Computed properties of Fr4Zn2Cd2SbAs3 (Imm2)

This crystal was modelled from FrZnAs (P-6m2; itself a constructed crystal) by making a 1 + 1 superlattice of Zn and Cd (0001) planes (on the ordered crystal's own axes), then replacing 25% of the As by Sb in an ordered pattern.

Method
PBEsol: plane-wave DFT, gave the structure
HSE06: hybrid DFT, relaxed for itself
PET-MAD-S 1.6: machine-learned potential, relaxed for itself

Computing times, on virtual CPUs of a shared AMD EPYC server
Method | k-points | One run
PBEsol | 6×6×6 | 2.6 min on 2 CPUs
r2SCAN | 6×6×6 | 1.7 min on 2 CPUs
HSE06 | 4×4×4 | 2 min on 8 CPUs
LC-ωPBE | 4×4×4 | 2.4 min on 8 CPUs
PET-MAD-S 1.6 | n/a | under 1 s on 1 CPU
One run is the wall time to compute the 12-atom cell from scratch, at fixed geometry with those k-points, plus any analysis of its bands, orbitals and charges, which differs between methods. Semilocal runs correct the energies, forces and stresses of HSE06 and LC-ωPBE for a coarse k-mesh, and a single run's time leaves them out.

Properties
Method | Formation energy (eV/atom) | Volume per atom (Å³)
PBEsol | −0.295 | 34.54
HSE06 | −0.388 | 36.25
PET-MAD-S 1.6 | −0.448 | 35.95

It has no band gap in PBEsol. It has none in HSE06 either. LC-ωPBE typically makes a semiconductor's gap 4.5 eV too wide. The hybrid LC-ωPBE in a DFT program disagrees on the band gap, giving 3.92 eV.

Stability
At 0 K, r2SCAN in a DFT program finds a vibration that is very soft or unstable. Its PBEsol energy of mixing from Fr2ZnCdAs2 and Fr2ZnCdSb2 in the P-6m2 structure is +22 meV/atom.

Structure
{"space_group": "Imm2 (No. 44)", "abc_angstrom": [4.493, 23.633, 7.806], "angles": [90, 90, 90], "sites": [["Cd", "2b", 0.5, 0, 0.1509], ["Cd", "2a", 0, 0, 0.6805], ["Zn", "4d", 0, 0.2501, 0.6672], ["Sb", "2a", 0, 0, 0.3361], ["As", "2b", 0, 0.5, 0.3302], ["As", "4d", 0, 0.2496, 0.3335], ["Fr", "4d", 0, 0.3715, 0.0028], ["Fr", "4d", 0, 0.129, 0.9976]]}